Relaxed structures: Pmn21 AgCd2GaS4(100) on P42/mnm SnO2(110)

1 cell of AgCd2GaS4(100) on 2 of SnO2(110), with [001] along [001]; the film is strained by −2.6% and −3.0% in the plane and +3.5% along its normal. The learned potential PET-MAD placed the film on the substrate, for up to three pairs of terminations. DFT then relaxed up to 6 Å on each side of the interface, with the rest of the substrate held and the rest of the film rigid, and the same atoms of each slab alone.

The interface (6 Ag, 12 Cd, 6 Ga, 48 O, 24 S and 24 Sn atoms), relaxed in r2SCAN+rVV10:
120
Lattice="6.4097 0 0 0 6.7203 0 0 0 57.6" pbc="T T F"
O 3.204 0 6.671
O 6.409 0 6.671
O 1.602 2.111 7.844
O 4.807 2.111 7.844
O 1.602 4.6 7.841
O 4.806 4.6 7.841
Sn 1.602 6.716 7.836
Sn 4.807 6.716 7.836
Sn 3.204 3.356 8.106
Sn 6.409 3.356 8.106
O 0.001 6.716 9.284
O 3.206 6.716 9.284
O -0.001 3.359 10.1
O 3.204 3.359 10.1
Sn 0 6.718 11.33
Sn 3.205 6.718 11.33
O 1.603 1.313 11.377
O 4.807 1.313 11.377
Sn 1.602 3.358 11.419
Sn 4.807 3.358 11.419
O 1.602 5.403 11.378
O 4.807 5.403 11.378
O 0 3.36 12.676
O 3.205 3.36 12.676
O 0 0 13.424
O 3.205 0 13.424
Sn 1.602 0 14.73
Sn 4.807 0 14.73
O 1.602 2.054 14.73
O 4.807 2.054 14.73
Sn 0 3.36 14.73
Sn 3.205 3.36 14.73
O 1.602 4.666 14.73
O 4.807 4.666 14.73
O 0 0 16.036
O 3.205 0 16.036
O 0 3.36 16.784
O 3.205 3.36 16.784
Sn 0 0 18.09
Sn 3.205 0 18.09
O 1.602 1.306 18.09
O 4.807 1.306 18.09
Sn 1.602 3.36 18.09
Sn 4.807 3.36 18.09
O 1.602 5.414 18.09
O 4.807 5.414 18.09
O 0 3.36 19.396
O 3.205 3.36 19.396
O 0 0 20.144
O 3.205 0 20.144
Sn 1.599 0.005 21.434
Sn 4.809 0 21.438
O 1.6 2.058 21.436
O 4.816 2.054 21.44
O 4.812 4.667 21.45
Sn 0.003 3.362 21.469
Sn 3.209 3.356 21.452
O 1.604 4.669 21.463
O 3.199 0.009 22.732
O 6.409 0.029 22.737
O 3.228 3.306 23.492
O 0.02 3.357 23.544
O 4.821 5.412 24.648
O 1.6 1.287 24.76
O 4.774 1.298 24.824
Sn 1.665 3.364 24.834
O 1.57 5.424 24.783
Sn 3.194 6.71 24.756
Sn 6.391 6.712 24.777
Sn 4.826 3.358 24.856
O 3.257 3.669 26.099
O 0.087 3.146 26.189
Ag 3.312 5.606 27.304
S 5.924 6.551 27.3
S 2.648 1.229 27.619
Ga 0.482 1.884 27.584
Cd 0.49 5.259 29.281
Cd 3.719 2.456 29.485
S 6.205 2.814 29.484
S 2.949 4.855 29.728
S 5.971 5.917 31.55
S 2.969 1.341 31.609
Ag 0.455 1.565 31.59
Ga 3.716 5.935 31.587
S 3.02 4.997 33.526
Cd 3.715 2.575 33.66
Cd 0.511 4.983 33.712
S 6.223 2.558 33.845
Ga 0.497 1.599 35.789
S 2.751 1.676 35.79
Ag 3.656 6.027 35.79
S 6.178 6.172 35.789
S 6.221 2.56 37.733
Cd 3.712 2.574 37.919
Cd 0.511 4.981 37.866
S 3.018 4.999 38.049
S 2.973 1.385 39.998
Ag 0.453 1.528 39.995
S 5.955 5.879 39.996
Ga 3.7 5.957 39.996
S 3.02 4.997 41.942
Cd 3.715 2.575 42.076
Cd 0.511 4.983 42.128
S 6.223 2.558 42.261
Ga 0.497 1.599 44.205
S 2.751 1.676 44.206
Ag 3.656 6.027 44.206
S 6.178 6.172 44.205
S 6.23 2.547 46.169
Cd 3.71 2.578 46.325
Cd 0.506 4.983 46.271
S 3.027 5.007 46.459
S 2.937 1.381 48.385
Ga 3.729 5.965 48.41
S 6.005 5.968 48.383
Ag 0.372 1.72 48.551
Cd 0.715 4.422 49.995
Cd 4.134 2.774 50.075
S 3.092 5.037 50.363
S 6.339 2.339 50.954

The strained slab of Pmn21 AgCd2GaS4(100) alone (6 Ag, 12 Cd, 6 Ga and 24 S atoms), relaxed in r2SCAN+rVV10:
48
Lattice="6.4097 0 0 0 6.7203 0 0 0 38.4" pbc="T T F"
S 2.759 1.887 7.291
S 6.292 6.079 7.385
Ga 0.821 1.22 8.023
Ag 3.925 6.535 8.041
Cd 3.705 2.549 9.533
Cd 0.508 4.906 9.509
S 6.254 2.464 9.598
S 3.033 4.984 9.812
S 3.057 1.383 11.705
S 5.994 5.798 11.703
Ga 3.736 5.94 11.745
Ag 0.538 1.41 11.864
S 3.037 4.987 13.681
Cd 3.732 2.564 13.816
Cd 0.529 4.972 13.867
S 6.241 2.548 14
Ga 0.514 1.589 15.945
S 2.768 1.665 15.945
Ag 3.674 6.016 15.945
S 6.196 6.162 15.944
S 6.238 2.549 17.887
Cd 0.529 4.971 18.021
Cd 3.73 2.563 18.074
S 3.036 4.988 18.204
S 2.991 1.374 20.153
Ag 0.47 1.518 20.15
Ga 3.717 5.946 20.151
S 5.972 5.868 20.151
S 3.037 4.987 22.097
Cd 3.732 2.564 22.232
Cd 0.529 4.972 22.283
S 6.241 2.548 22.416
Ga 0.514 1.589 24.36
S 2.768 1.665 24.361
Ag 3.674 6.016 24.36
S 6.196 6.162 24.36
S 6.248 2.536 26.324
Cd 0.524 4.972 26.426
Cd 3.727 2.568 26.48
S 3.044 4.996 26.614
S 2.955 1.371 28.54
S 6.023 5.958 28.538
Ga 3.747 5.955 28.565
Ag 0.39 1.71 28.706
Cd 4.152 2.764 30.23
Cd 0.733 4.411 30.15
S 3.11 5.026 30.518
S 6.357 2.328 31.109

The interface (6 Ag, 12 Cd, 6 Ga, 48 O, 24 S and 24 Sn atoms), relaxed in r2SCAN+rVV10:
120
Lattice="6.4097 0 0 0 6.7203 0 0 0 57.6" pbc="T T F"
O 3.204 0 6.705
O 6.409 0 6.705
O 1.602 2.111 7.879
O 4.807 2.111 7.879
O 1.602 4.6 7.876
O 4.806 4.6 7.876
Sn 1.602 6.716 7.871
Sn 4.807 6.716 7.871
Sn 3.204 3.356 8.141
Sn 6.409 3.356 8.141
O 0.001 6.716 9.318
O 3.206 6.716 9.318
O -0.001 3.359 10.134
O 3.204 3.359 10.134
O 1.603 1.313 11.412
O 4.807 1.313 11.412
O 1.602 5.403 11.413
O 4.807 5.403 11.413
Sn 0 6.718 11.365
Sn 3.205 6.718 11.365
Sn 1.602 3.358 11.454
Sn 4.807 3.358 11.454
O 0 3.36 12.711
O 3.205 3.36 12.711
O 0 0 13.459
O 3.205 0 13.459
Sn 1.602 0 14.765
Sn 4.807 0 14.765
O 1.602 2.054 14.765
O 4.807 2.054 14.765
Sn 0 3.36 14.765
Sn 3.205 3.36 14.765
O 1.602 4.666 14.765
O 4.807 4.666 14.765
O 0 0 16.071
O 3.205 0 16.071
O 0 3.36 16.819
O 3.205 3.36 16.819
Sn 0 0 18.125
Sn 3.205 0 18.125
O 1.602 1.306 18.125
O 4.807 1.306 18.125
Sn 1.602 3.36 18.125
Sn 4.807 3.36 18.125
O 1.602 5.414 18.125
O 4.807 5.414 18.125
O 0 3.36 19.431
O 3.205 3.36 19.431
O 0 0 20.179
O 3.205 0 20.179
O 1.594 2.048 21.491
O 4.819 2.045 21.492
Sn 3.208 3.344 21.497
Sn 0 3.372 21.492
O 1.618 4.663 21.474
O 4.795 4.661 21.459
Sn 1.61 6.715 21.475
Sn 4.797 6.712 21.465
O 6.399 6.656 22.744
O 3.209 6.715 22.807
O 3.229 3.32 23.549
O 0.005 3.469 23.539
O 1.52 1.301 24.712
Sn 6.397 6.649 24.74
O 4.867 1.278 24.838
Sn 3.183 0.088 24.875
Sn 4.847 3.341 24.897
Sn 1.626 3.374 24.876
O 1.607 5.44 24.898
O 4.777 5.432 24.915
O 0.058 3.167 26.162
O 3.243 3.462 26.156
S 2.883 0.575 27.352
Cd 0.564 1.584 27.687
Cd 3.7 4.934 27.758
S 6.072 5.867 27.758
Ag 3.485 1.878 29.399
S 5.897 2.675 29.628
Ga 0.391 4.784 29.619
S 2.578 4.292 29.857
Cd 0.355 1.413 31.625
S 6.112 5.69 31.584
Cd 3.609 5.585 31.747
S 2.857 1.26 31.864
Ga 3.55 2.25 33.808
S 5.805 2.172 33.808
S 2.824 4.398 33.811
Ag 0.303 4.541 33.808
S 2.87 1.29 35.755
Cd 0.361 1.276 35.941
Cd 3.565 5.588 35.889
S 6.074 5.571 36.073
Ag 3.506 2.32 38.018
S 6.029 2.465 38.018
Ga 0.347 4.612 38.018
S 2.601 4.689 38.019
S 6.071 5.573 39.961
Cd 0.361 1.274 40.095
Cd 3.562 5.587 40.148
S 2.869 1.292 40.278
Ga 3.55 2.25 42.224
S 5.805 2.172 42.224
S 2.824 4.398 42.227
Ag 0.303 4.541 42.224
S 2.87 1.29 44.171
Cd 3.565 5.588 44.305
Cd 0.361 1.276 44.356
S 6.074 5.571 44.489
Ag 3.564 2.426 46.312
Ga 0.363 4.617 46.425
S 6.088 2.456 46.464
S 2.619 4.765 46.469
S 6.064 5.575 48.353
Cd 0.325 1.29 48.637
S 2.876 1.381 48.576
Cd 3.538 5.659 48.662
Ag 0.543 4.022 50.124
Ga 3.853 2.622 50.155
S 2.911 4.484 50.785
S 5.792 1.952 50.88

The strained slab of Pmn21 AgCd2GaS4(100) alone (6 Ag, 12 Cd, 6 Ga and 24 S atoms), relaxed in r2SCAN+rVV10:
48
Lattice="6.4097 0 0 0 6.7203 0 0 0 38.4" pbc="T T F"
S 3.013 1.486 7.289
S 6.172 5.505 7.884
Cd 0.811 1.046 8.174
Cd 3.795 6.121 8.242
Ag 3.454 2.103 9.693
Ga 0.401 4.575 9.834
S 6.021 2.439 9.862
S 2.678 4.576 9.857
S 6.109 5.533 11.785
Cd 0.386 1.239 11.92
Cd 3.587 5.553 11.973
S 2.906 1.271 12.075
S 5.833 2.14 14.04
Ga 3.578 2.218 14.04
S 2.852 4.367 14.042
Ag 0.331 4.51 14.04
S 2.898 1.259 15.986
Cd 3.593 5.557 16.12
Cd 0.39 1.244 16.172
S 6.102 5.54 16.305
Ag 3.535 2.289 18.25
S 6.057 2.434 18.249
Ga 0.375 4.581 18.25
S 2.63 4.658 18.25
S 6.099 5.541 20.192
Cd 0.39 1.243 20.326
Cd 3.591 5.556 20.379
S 2.897 1.26 20.509
S 5.833 2.14 22.456
Ga 3.578 2.218 22.456
S 2.852 4.367 22.458
Ag 0.331 4.51 22.455
S 2.898 1.259 24.402
Cd 3.593 5.557 24.536
Cd 0.39 1.244 24.588
S 6.102 5.54 24.721
Ag 3.593 2.395 26.543
S 6.117 2.425 26.695
Ga 0.392 4.586 26.656
S 2.648 4.734 26.701
S 6.092 5.544 28.584
S 2.904 1.35 28.808
Cd 0.353 1.259 28.869
Cd 3.567 5.627 28.893
Ga 3.882 2.591 30.386
Ag 0.572 3.991 30.355
S 2.94 4.452 31.017
S 5.821 1.921 31.111
